Relaxed structures: amorphous SiO2/HfO2 with an oxide layer of 75% Po and 25% Sr

Each slab has the added oxide between SiO2 below and HfO2 above. Learned potentials melted, quenched and relaxed it. DFT then relaxed only its middle, for up to 12 steps.

A slab (Hf24O110Po6Si24Sr2), relaxed in r2SCAN:
166
Lattice="10.5 0 0 0 10.5 0 0 0 29" pbc="T T F"
O 4.412 6.795 5.027
O 7.144 5.593 5.128
O 6.762 8.245 5.166
O 9.366 8.758 5.175
O 7.743 0.365 5.36
O 1.712 7.989 5.357
Si 6.051 6.814 5.542
O 9.973 4.476 5.609
O 1.966 5.513 5.562
Si 2.872 6.86 5.747
Si 7.913 9.271 5.755
O 7.751 3.126 5.905
Si 8.308 4.665 5.931
O 5.55 1.588 6.036
Si 0.274 8.526 5.995
Si 7.18 1.645 6.236
Si 0.908 4.649 6.468
O 0.64 10.018 6.486
O 3.124 0.401 6.587
O 1.903 3.441 6.991
Si 4.538 0.977 7.154
O 5.881 6.712 7.153
O 10.245 7.582 7.194
O 8.402 5.485 7.329
O 3.268 7.054 7.325
O 7.734 9.245 7.404
Si 1.796 0.036 7.457
O 4.245 4.676 7.529
O 7.498 1.3 7.814
O 0.429 5.288 7.901
Si 4.544 6.226 7.911
Si 3.195 3.532 8.003
Si 9.655 6.299 7.979
O 5.365 10.351 8.004
O 4.045 2.17 8.112
O 1.057 1.199 8.351
Si 6.973 10.341 8.362
O 2.264 9.379 8.502
O 10.062 9.326 9.449
O 4.638 6.528 9.467
O 2.965 3.895 9.57
O 9.519 6.564 9.566
Si 1.177 9.225 9.793
O 7.461 10.039 9.846
Si 0.593 1.332 9.918
O 9.504 1.176 10.155
Si 8.987 10.145 10.426
O 1.421 0.108 10.647
O 0.92 2.747 10.556
O 1.247 7.837 10.595
O 1.111 5.356 10.652
Si 1.889 4 10.764
Si 0.15 6.631 10.781
O 6.954 6.972 10.809
Si 5.342 6.812 10.883
O 6.539 2.871 10.983
Po 7.389 4.89 11.203
O 5.273 0.16 11.522
O 4.552 8.04 11.579
O 5.363 5.335 11.691
Po 4.902 2.141 11.809
O 9.056 9.699 11.95
O 9.821 6.499 12.136
O 2.626 3.835 12.226
Si 4.632 9.445 12.434
O 3.178 9.963 12.899
O 7.81 4.716 13.132
O 8.676 1.722 13.166
O 0.202 3.867 13.212
O 1.926 1.685 13.458
Si 1.666 3.29 13.484
O 5.593 2.169 13.687
O 5.531 9.114 13.72
O 0.745 9.902 13.836
Hf 9.784 5.575 13.946
Si 2.177 0.146 14.008
Po 9.264 10.327 13.999
Po 5.726 6.923 14.332
Po 7.525 2.659 14.504
O 0.876 6.267 14.774
O 8.489 6.97 14.75
O 2.066 3.734 15.003
O 3.849 6.871 15.001
O 7.444 0.85 15.408
O 2.817 0.107 15.476
O 6.111 5.339 15.612
O 10.01 1.258 15.704
O 9.379 4.164 15.668
O 6.45 8.046 15.889
Sr 5.293 10.297 15.868
Hf 2.343 5.867 15.995
Si 8.073 7.755 16.104
O 8.776 9.19 16.214
Hf 0.711 2.78 16.387
O 3.978 4.524 16.89
Si 5.401 5.315 17.102
Hf 8.644 0.538 17.343
O 8.284 6.685 17.347
O 1.413 4.583 17.363
Hf 8.539 4.275 17.491
O 1.86 7.105 17.476
O 7.602 2.396 17.656
Sr 2.218 9.719 17.795
O 6.735 10.382 17.775
O 1.821 2.023 17.888
O 9.929 2.81 17.925
O 6.539 4.527 17.922
O 5.062 6.673 17.889
O 10.399 10.097 18.003
Hf 3.023 3.613 18.526
O 4.571 2.522 18.868
O 9.687 5.183 18.891
O 4.336 9.041 18.922
Hf 1.21 6.102 19.141
O 8.165 8.915 19.335
Hf 6.45 2.619 19.37
O 3.255 5.419 19.354
Po 8.351 6.762 19.504
Hf 6.173 9.595 19.504
O 9.076 1.03 19.631
O 10.247 7.595 19.614
Hf 0.267 2.24 19.724
Hf 4.259 7.129 19.699
Hf 9.982 9.717 19.884
O 1.409 3.945 20.027
O 1.2 0.578 20.203
O 2.227 7.603 20.165
O 6.522 0.838 20.313
O 7.096 4.171 20.305
O 6.22 7.646 20.25
O 0.138 2.474 21.876
O 5.384 2.475 21.9
O 0.137 5.972 21.876
O 5.383 5.974 21.899
O 0.137 9.473 21.876
O 5.383 9.474 21.9
O 2.666 2.467 22.085
O 7.911 2.476 22.084
O 2.665 5.969 22.083
O 7.91 5.974 22.084
O 2.666 9.469 22.085
O 7.909 9.475 22.086
Hf 1.552 0.718 22.364
Hf 6.796 0.725 22.381
Hf 1.551 4.218 22.361
Hf 6.796 4.224 22.382
Hf 1.551 7.719 22.361
Hf 6.796 7.723 22.381
Hf 4.131 2.468 23.483
Hf 9.388 2.473 23.464
Hf 4.13 5.968 23.481
Hf 9.388 5.972 23.463
Hf 4.132 9.468 23.483
Hf 9.387 9.473 23.464
O 0.179 0.723 23.831
O 0.182 4.22 23.832
O 0.181 7.723 23.831
O 2.983 0.718 23.904
O 5.426 0.722 23.856
O 8.24 0.726 23.899
O 2.984 4.218 23.899
O 5.427 4.222 23.857
O 8.242 4.225 23.9
O 2.983 7.718 23.899
O 5.427 7.72 23.856
O 8.242 7.723 23.898

A slab (Hf24O110Po6Si24Sr2), relaxed in r2SCAN:
166
Lattice="10.5 0 0 0 10.5 0 0 0 29" pbc="T T F"
O 4.008 6.889 5.105
O 0.987 2.714 5.243
O 1.86 5.415 5.231
O 1.375 8.033 5.289
O 0.278 0.039 5.436
O 5.607 4.732 5.475
O 6.736 7.254 5.49
O 9.162 8.438 5.643
Si 2.464 6.873 5.702
O 5.872 1.86 5.826
Si 5.41 6.345 5.799
Si 0.933 4.253 5.864
Si 0.179 8.973 5.942
O 9.908 4.815 5.97
Si 1.073 1.298 6.095
O 6.916 9.828 6.088
O 2.594 0.757 6.316
Si 6.163 3.413 6.293
O 7.766 3.491 6.311
Si 7.649 8.38 6.281
Si 6.219 0.589 6.823
Si 8.824 4.387 7.111
O 2.664 7.051 7.322
O 1.383 4.031 7.394
O 5.21 6.527 7.398
O 4.829 0.07 7.519
O 0.377 8.959 7.54
O 0.527 1.597 7.624
Si 3.307 0.58 7.771
O 5.564 3.476 7.793
O 8.032 5.595 7.79
O 7.292 1.156 7.935
O 7.77 8.082 7.891
Si 3.836 6.4 8.249
O 3.392 2.081 8.393
Si 0.557 3.048 8.373
O 9.531 3.603 8.351
O 3.46 4.846 8.371
Si 4.21 3.451 8.657
O 2.446 10.055 8.733
Si 7.981 6.801 8.854
Si 1.139 9.13 8.931
Si 7.32 1.422 9.571
O 4.121 7.207 9.595
O 9.348 6.846 9.707
O 1.36 7.69 9.651
O 1.173 3.039 9.863
O 6.751 6.563 9.896
O 0.12 9.855 9.92
O 8.817 1.078 10.134
O 7.101 2.913 10.126
O 4.554 3.52 10.215
O 6.251 0.376 10.289
Si 0.245 6.905 10.539
Si 5.362 7.016 10.608
O 0.762 5.42 10.806
Si 9.364 10.232 10.803
O 8.087 9.206 10.898
Si 1.179 3.916 11.252
O 5.61 8.417 11.358
Si 6.596 9.713 11.379
Si 4.344 4.267 11.615
O 4.879 5.829 11.609
O 2.737 4.09 11.882
O 0.022 7.66 11.948
Po 7.544 3.669 12.089
O 9.932 10.211 12.338
O 0.246 3.312 12.382
O 5.486 3.565 12.575
O 7.94 1.868 12.795
O 6.483 10.242 12.894
Si 10.001 8.702 13.072
O 8.577 8.302 13.657
Si 7.073 0.905 13.907
Sr 10.302 1.584 14.142
O 7.472 4.286 14.139
O 1.861 6.697 14.208
O 0.481 9.022 14.328
O 3.888 4.582 14.429
Po 7.17 6.819 14.387
O 5.836 1.726 14.528
Po 1.897 4.647 14.495
O 8.224 0.437 14.884
Hf 5.588 3.689 15.105
Po 2.328 8.417 15.249
O 1.895 2.455 15.53
O 8.804 6.33 15.484
O 9.904 3.262 15.808
O 6.151 5.621 15.82
O 6.629 8.081 15.838
Sr 8.892 9.028 16.158
Po 3.471 1.206 16.435
Hf 8.51 4.533 16.42
O 1.471 4.94 16.43
O 1.594 10.025 16.416
O 4.424 2.991 16.664
O 6.957 3.31 16.655
O 2.449 7.433 16.953
Hf 0.837 3.06 17.36
Hf 6.157 6.703 17.637
O 4.939 0.839 17.901
O 2.235 1.58 17.974
O 9.9 4.47 17.997
O 10.152 1.456 18.114
O 4.996 5.115 18.119
O 4.978 8.338 18.105
O 10.319 8.654 18.107
O 7.743 5.585 18.201
Po 1.136 6.251 18.203
O 7.32 1.141 18.284
Hf 5.916 2.69 18.337
O 7.561 8.258 18.37
Hf 0.986 10.332 18.424
Hf 6.286 9.921 18.746
O 1.996 4.367 18.754
O 2.403 9.563 19.409
O 7.548 3.179 19.613
O 2.517 6.687 19.629
Hf 8.802 1.437 19.727
Hf 3.838 4.916 19.72
Hf 9.076 8.518 19.738
Hf 8.864 4.685 19.779
Hf 3.818 8.319 19.808
O 4.862 3.206 20.023
O 9.889 6.579 20.085
O 7.804 10.09 20.107
O 10.277 10.217 20.161
O 10.051 3.109 20.25
O 5.009 6.578 20.262
O 5.096 9.867 20.271
O 3.755 1.347 21.883
O 9.006 1.351 21.872
O 3.755 4.847 21.883
O 9.009 4.853 21.869
O 3.751 8.354 21.884
O 9.005 8.361 21.869
O 6.283 1.349 22.077
O 1.037 1.352 22.075
O 1.038 4.849 22.071
O 6.283 4.852 22.069
O 1.034 8.353 22.076
O 6.281 8.352 22.07
Hf 5.17 3.1 22.363
Hf 10.423 3.1 22.354
Hf 5.169 6.601 22.364
Hf 10.424 6.601 22.352
Hf 5.167 10.101 22.366
Hf 10.421 10.104 22.357
Hf 2.507 1.348 23.469
Hf 7.761 1.35 23.459
Hf 2.506 4.846 23.467
Hf 7.76 4.852 23.454
Hf 2.505 8.35 23.47
Hf 7.758 8.352 23.455
O 3.803 3.096 23.839
O 9.054 3.102 23.825
O 3.804 6.599 23.839
O 9.056 6.604 23.822
O 3.803 10.1 23.845
O 9.054 10.104 23.832
O 1.359 3.101 23.89
O 6.614 3.104 23.885
O 1.361 6.598 23.885
O 6.615 6.603 23.883
O 1.359 10.102 23.89
O 6.613 10.099 23.888

A slab (Hf24O110Po6Si24Sr2), relaxed in r2SCAN:
166
Lattice="10.5 0 0 0 10.5 0 0 0 30" pbc="T T F"
O 7.545 0.778 5.453
O 10.329 0.141 5.569
O 1.851 8.677 5.681
O 4.796 1.503 5.797
O 2.276 0.732 5.947
O 2.401 5.958 5.899
O 6.737 3.185 5.965
Si 8.825 0.057 6.182
Si 6.364 1.635 6.21
O 4.416 7.71 6.182
O 8.548 8.969 6.177
Si 2.773 7.508 6.335
Si 1.202 10.078 6.274
O 6.147 5.694 6.377
O 2.776 3.269 6.457
Si 3.366 1.736 6.564
O 0.393 4.509 6.913
Si 2.027 4.667 6.867
Si 6.69 4.343 7.078
O 9.346 6.672 7.118
Si 5.548 6.995 7.139
Si 8.456 7.984 7.442
O 8.212 4.478 7.62
O 8.913 0.657 7.714
Si 9.656 5.201 7.729
O 6.854 7.806 7.651
O 6.475 1.238 7.793
O 2.497 7.604 7.934
O 0.888 9.844 7.865
O 3.584 1.217 8.08
O 5.593 3.934 8.22
O 2.55 5.073 8.355
O 4.798 6.534 8.499
O 9.142 8.653 8.747
Si 7.773 1.135 8.776
Si 3.217 6.475 8.845
Si 0.05 9.358 9.167
O 10.115 5.268 9.276
O 7.605 2.645 9.384
Si 6.111 3.299 9.63
Si 3.8 1.206 9.674
O 0.255 2.847 9.723
O 10.423 0.284 9.939
O 7.639 0.293 10.145
O 4.906 2.321 10.121
O 0.644 8.379 10.311
O 4.255 10.3 10.347
O 2.38 1.552 10.355
O 2.989 6.705 10.371
Si 0.769 1.525 10.482
Si 10.39 4.236 10.487
O 6.441 4.338 10.839
O 9.067 3.983 11.35
O 1.095 4.684 11.482
Si 7.428 0.621 11.752
Si 7.583 3.796 11.912
Si 3.133 7.074 11.921
Si 0.287 8.112 11.926
Si 4.605 9.841 11.884
O 0.455 1.637 12.061
O 7.169 2.213 12.123
O 4.268 8.245 12.05
O 6.204 10.121 12.133
O 9.402 7.353 12.178
O 1.664 7.386 12.491
O 8.711 0.225 12.612
Po 2.676 3.945 12.571
O 3.686 5.715 12.626
O 0.454 9.552 12.683
Si 10.278 0.467 13.011
O 3.843 0.121 13.062
O 7.537 4.735 13.237
Po 7.347 6.827 13.299
O 2.119 4.068 14.374
O 10.493 1.009 14.475
O 5.83 6.078 14.693
O 8.387 7.21 14.868
Hf 4.246 10.208 15.008
O 5.296 8.519 15.277
O 6.267 0.397 15.358
O 10.296 4.077 15.691
Po 5.937 2.329 15.795
O 8.048 2.666 15.753
Si 5.151 7.01 15.886
Po 1.017 5.604 15.984
O 2.662 9.69 16.048
O 4.013 1.4 16.079
Hf 9.913 2.038 16.06
Sr 8.036 5.104 16.209
O 3.696 6.68 16.486
Sr 7.843 9.097 16.609
O 9.429 0.413 17.026
O 6.245 6.885 17.115
O 9.97 6.279 17.151
O 1.996 5.019 17.619
O 6.13 2.421 17.737
O 0.534 2.267 17.804
Po 2.82 0.101 17.893
O 3.534 8.694 18.4
Hf 3.033 6.687 18.547
O 7.95 5.004 18.759
O 8.171 7.589 18.837
O 0.96 9.835 18.823
O 4.788 0.185 18.893
O 4.619 5.471 18.946
O 7.89 10.201 18.872
Hf 9.917 0.781 19.036
Hf 6.454 6.373 19.091
O 1.126 7.055 19.087
Hf 9.735 6.372 19.238
Hf 6.509 1.16 19.311
O 3.261 2.732 19.374
O 8.431 2.191 19.455
Po 1.362 3.458 19.564
O 0.627 1.827 20.333
O 6.096 7.912 20.264
Hf 4.468 3.999 20.417
Hf 4.45 9.196 20.403
O 6.097 2.681 20.523
Hf 7.932 3.81 20.46
O 3.086 7.619 20.519
Hf 1.255 8.654 20.499
Hf 8.059 8.946 20.459
O 9.65 4.944 20.733
O 9.816 7.77 20.698
O 9.627 10.281 20.845
O 2.757 4.904 20.862
O 6.336 5.166 20.853
O 2.731 10.167 20.887
O 6.32 10.34 20.941
O 8.016 3.854 22.549
O 1.006 9.104 22.546
O 4.515 9.102 22.546
O 8.025 9.104 22.546
O 1.013 3.853 22.554
O 4.514 3.852 22.551
O 1.013 1.131 22.741
O 4.514 1.128 22.742
O 8.016 1.131 22.738
O 1.011 6.379 22.742
O 4.512 6.377 22.743
O 8.013 6.38 22.738
Hf 2.761 0.017 23.029
Hf 6.266 0.015 23.028
Hf 9.764 0.012 23.031
Hf 2.76 5.263 23.036
Hf 6.264 5.264 23.033
Hf 9.761 5.262 23.034
Hf 1.013 2.597 24.136
Hf 4.514 2.599 24.133
Hf 8.016 2.598 24.131
Hf 4.513 7.85 24.13
Hf 8.015 7.85 24.129
Hf 1.01 7.851 24.13
O 2.764 3.893 24.509
O 6.265 3.892 24.504
O 9.759 3.89 24.507
O 2.76 9.143 24.497
O 6.266 9.143 24.498
O 9.764 9.142 24.509
O 9.764 1.447 24.559
O 2.763 1.451 24.557
O 6.265 1.45 24.556
O 2.762 6.704 24.558
O 6.264 6.702 24.556
O 9.761 6.698 24.558

A slab (Hf24O110Po6Si24Sr2), relaxed in r2SCAN:
166
Lattice="10.5 0 0 0 10.5 0 0 0 30" pbc="T T F"
O 3.939 5.173 5.483
O 6.318 6.711 5.46
O 8.316 8.392 5.639
O 1.421 1.264 5.714
O 9.181 1.003 5.78
O 1.202 4.577 5.778
O 3.978 0.631 5.915
O 5.67 9.144 5.947
O 0.269 9.429 5.915
O 8.992 4.563 5.977
O 10.44 6.802 5.986
O 6.534 1.057 6.139
Si 5.37 5.598 6.152
Si 6.825 8.054 6.221
Si 0.126 0.5 6.298
O 6.305 4.277 6.308
Si 9.786 8.22 6.345
Si 2.709 4.539 6.371
Si 10.389 5.257 6.459
Si 5.329 0.082 6.589
Si 2.78 1.459 6.583
O 3.137 3.019 6.668
Si 7.97 1.132 6.862
Si 7.769 4.099 6.967
O 8.038 2.604 7.497
O 4.993 6.322 7.552
O 2.613 5.385 7.755
O 0.086 0.824 7.91
O 7.034 8.044 7.85
O 9.595 8.329 7.96
O 8.042 10.459 7.973
O 2.591 0.856 8.084
O 10.423 5.112 8.094
O 5.168 0.045 8.212
O 7.86 4.992 8.316
Si 8.206 8.943 8.539
Si 3.793 6.082 8.596
Si 1.27 0.757 9.011
O 3.057 7.473 9.088
Si 9.235 4.966 9.186
O 1.464 9.755 9.681
Si 5.048 0.029 9.824
O 4.435 5.28 9.833
O 1.114 1.937 10.092
O 9.209 3.656 10.137
O 9.299 6.258 10.139
Si 2.603 8.648 10.119
O 8.332 8.873 10.117
O 4.514 1.465 10.387
O 3.963 9.475 10.411
O 6.411 10.203 10.576
O 2.386 4.202 10.909
Si 1.569 2.869 11.336
Si 3.869 4.77 11.257
O 2.19 7.93 11.515
Si 7.405 9.175 11.469
Si 9.058 6.534 11.705
Si 9.226 3.614 11.76
Si 4.275 2.005 11.891
O 4.779 3.548 11.858
O 0.289 3.419 12.146
O 7.887 7.573 12.062
O 2.642 1.996 12.223
O 8.655 5.042 12.339
O 8.306 2.43 12.372
O 3.974 5.903 12.38
O 10.421 6.954 12.412
O 8.28 10.199 12.411
O 6.017 8.757 12.53
Si 1.168 7.913 12.786
O 4.994 1.237 13.111
O 0.743 9.433 13.067
Si 8.707 1.048 13.188
O 10.296 1.208 13.398
Po 5.746 6.333 13.434
Po 4.592 9.546 13.661
O 1.717 7.287 14.187
O 4.469 7.556 14.423
Po 1.263 0.433 14.51
O 7.995 1.033 14.62
O 5.754 4.895 14.857
Sr 6.212 2.434 15.023
O 6.959 7.375 15.182
O 5.766 10.029 15.172
Po 7.923 9.221 15.389
O 0.813 1.981 15.8
Po 8.464 5.606 15.777
O 0.861 9.504 15.909
Hf 0.947 7.402 15.973
O 0.112 5.386 16.066
O 9.364 7.593 16.091
O 8.59 3.561 16.678
Sr 5.141 6.771 16.798
Hf 0.246 3.462 16.996
O 2.457 7.254 17.229
O 7.496 9.815 17.209
O 7.339 5.663 17.437
O 2.054 4.05 17.526
O 0.563 1.966 18.522
O 9.881 4.608 18.715
O 4.588 8.536 18.689
Po 1.921 0.455 18.765
Hf 7.89 4.061 18.798
O 9.932 9.722 18.751
O 4.199 5.505 18.899
O 3.347 2.002 19.143
O 8.514 2.009 19.127
Hf 8.026 10.442 19.053
Hf 3.026 7.327 19.162
Hf 2.644 4.058 19.36
O 6.06 3.403 19.549
O 6.105 0.553 19.601
O 1.788 8.745 19.753
O 1.743 5.898 19.883
O 7.267 5.595 20.009
O 7.297 8.867 20.063
Hf 10.14 2.076 20.448
Hf 5.409 9.134 20.415
Hf 4.948 1.903 20.46
Hf 5.445 5.321 20.516
Hf 10.423 5.345 20.525
Hf 10.471 9.065 20.528
O 1.181 0.547 20.596
O 1.129 3.56 20.598
O 4.366 7.214 20.936
O 9.726 7.228 20.91
O 4.07 0.136 21.048
O 9.171 0.23 21.017
O 4.032 3.784 21.03
O 9.091 3.766 21.045
O 0.002 1.965 22.659
O 5.252 1.966 22.661
O 0.002 5.475 22.656
O 5.252 5.471 22.66
O 0.004 8.973 22.657
O 5.253 8.972 22.66
O 2.725 1.976 22.854
O 7.974 1.976 22.854
O 2.725 5.475 22.855
O 7.973 5.475 22.852
O 2.725 8.974 22.853
O 7.976 8.973 22.854
Hf 3.84 0.225 23.143
Hf 9.091 0.225 23.141
Hf 3.839 3.725 23.147
Hf 9.088 3.726 23.143
Hf 3.84 7.226 23.144
Hf 9.09 7.225 23.141
Hf 1.254 1.972 24.243
Hf 6.505 1.972 24.245
Hf 1.254 5.474 24.242
Hf 6.505 5.474 24.245
Hf 1.254 8.973 24.242
Hf 6.506 8.973 24.244
O 5.212 0.225 24.616
O 10.461 0.224 24.614
O 5.212 3.724 24.618
O 10.462 3.726 24.612
O 5.212 7.228 24.616
O 10.461 7.226 24.614
O 2.402 0.224 24.667
O 7.653 0.224 24.667
O 2.402 3.724 24.67
O 7.653 3.726 24.67
O 2.402 7.224 24.668
O 7.653 7.223 24.669

A slab (Hf24O110Po6Si24Sr2), relaxed in r2SCAN:
166
Lattice="10.5 0 0 0 10.5 0 0 0 30" pbc="T T F"
O 1.486 5.811 5.426
O 1.448 0.438 5.72
O 2.027 2.975 5.682
O 0.643 8.482 5.782
O 9.312 0.175 6.101
O 3.98 1.221 6.097
Si 1.259 4.335 6.139
O 10.128 4.132 6.179
O 6.756 0.891 6.263
Si 1.515 7.2 6.335
O 5.111 9.277 6.343
Si 0.287 9.986 6.342
Si 2.407 1.551 6.415
O 3.102 7.544 6.549
Si 5.26 0.381 6.668
Si 8.188 0.898 7.075
Si 4.492 8.036 7.227
O 8.543 2.497 7.401
Si 9.067 4.085 7.434
O 7.865 5.227 7.355
O 5.612 6.841 7.422
O 1.867 4.511 7.642
O 0.76 6.857 7.741
O 2.063 1.444 8.046
O 0.387 9.993 7.965
Si 6.961 6.324 8.221
O 5.217 0.581 8.268
O 8.077 10.421 8.42
Si 0.943 5.465 8.562
O 10.018 4.666 8.685
O 7.754 7.709 8.654
O 4.125 8.691 8.683
Si 0.948 0.635 8.966
Si 7.739 9.153 9.336
Si 4.861 9.972 9.377
O 10.241 1.616 9.453
O 6.598 5.385 9.542
O 5.535 2.914 9.87
O 8.182 3.225 9.932
O 6.264 9.371 10.008
O 1.429 5.859 10.056
Si 6.754 3.916 10.265
O 1.541 10.498 10.328
O 8.901 9.114 10.447
O 2.89 2.719 10.475
O 4.322 0.436 10.561
Si 9.303 2.25 10.625
Si 4.316 2.119 10.67
O 8.361 1.054 11.361
O 1.265 8.227 11.401
Si 1.322 6.634 11.477
O 10.101 2.886 11.842
Si 1.252 9.799 11.76
Si 8.812 10.03 11.77
O 6.786 4.021 11.921
O 4.789 2.346 12.253
O 0.067 5.986 12.312
O 2.611 6.238 12.333
O 4.837 7.696 12.398
O 10.296 10.162 12.389
Sr 1.903 3.35 12.459
O 7.795 9.331 12.782
Si 5.5 3.661 12.885
O 4.548 4.948 12.883
O 2.272 10.306 12.902
Si 4.034 6.494 13.089
Po 5.718 9.579 13.063
Sr 8.469 2.554 13.694
Si 10.402 5.892 13.936
O 6.683 0.743 14.225
O 2.963 2 14.328
Si 2.672 0.428 14.396
O 5.988 3.33 14.383
O 1.263 5.062 14.431
O 9.231 4.884 14.458
O 10.14 7.399 14.482
O 6.288 8.337 14.565
O 3.852 6.662 14.705
O 4.062 10.07 14.748
O 1.505 0.11 15.53
O 9.834 1.851 15.498
Po 5.606 1.625 15.656
Po 2.73 4.899 15.865
Po 8.72 8.002 15.909
Si 0.076 0.63 16.204
Po 5.072 8.211 16.193
O 9.662 9.758 16.27
O 1.38 3.409 16.625
Po 9.652 4.309 16.632
O 7.002 2.665 16.674
O 6.498 6.791 16.656
O 6.193 9.928 16.73
O 1.863 6.388 16.761
O 9.466 6.367 16.962
O 0.427 0.956 17.831
O 8.259 4.431 18.373
O 2.97 4.556 18.427
O 8.106 8.27 18.389
O 2.797 1.145 18.549
O 5.519 1.24 18.479
O 0.359 4.725 18.48
O 5.713 4.68 18.527
O 0.388 8.217 18.512
O 2.878 8.282 18.508
O 8.068 1.119 18.59
Hf 1.648 2.881 18.632
O 5.548 8.182 18.557
Hf 6.698 6.474 18.728
Hf 6.71 10.002 18.743
Hf 6.781 2.875 18.757
Hf 1.523 6.528 18.775
Hf 1.585 9.891 18.827
O 0.067 2.765 19.936
Hf 4.182 1.22 20.048
Hf 4.239 4.658 20.018
Hf 9.414 8.187 19.961
Hf 9.348 1.141 20.068
Hf 9.466 4.658 20.052
Hf 4.166 8.197 20.072
O 0.073 10.026 20.169
O 5.32 2.926 20.301
O 0.033 6.426 20.253
O 5.301 6.445 20.257
O 8.032 6.365 20.346
O 5.287 9.964 20.259
O 2.765 2.945 20.443
O 2.775 6.418 20.422
O 8.052 2.933 20.495
O 2.748 9.911 20.504
O 8.026 9.85 20.485
O 3.906 1.158 22.147
O 9.152 1.167 22.135
O 3.909 4.66 22.145
O 9.154 4.665 22.139
O 9.157 8.162 22.14
O 3.91 8.153 22.15
O 1.379 1.153 22.331
O 6.625 1.168 22.339
O 1.379 4.653 22.333
O 6.627 4.67 22.344
O 1.383 8.152 22.338
O 6.628 8.165 22.342
Hf 2.495 2.905 22.624
Hf 7.741 2.917 22.624
Hf 2.497 6.401 22.628
Hf 7.743 6.416 22.628
Hf 2.495 9.904 22.629
Hf 7.74 9.917 22.622
Hf 5.157 1.163 23.733
Hf 10.405 1.155 23.719
Hf 5.156 4.663 23.735
Hf 10.407 4.653 23.722
Hf 5.158 8.16 23.737
Hf 10.408 8.154 23.724
O 1.055 2.902 24.146
O 3.862 2.913 24.102
O 9.113 2.913 24.095
O 1.052 6.4 24.147
O 3.859 6.405 24.11
O 9.111 6.411 24.101
O 1.05 9.903 24.146
O 3.859 9.91 24.108
O 9.11 9.917 24.093
O 6.305 2.914 24.155
O 6.305 6.417 24.16
O 6.302 9.914 24.152
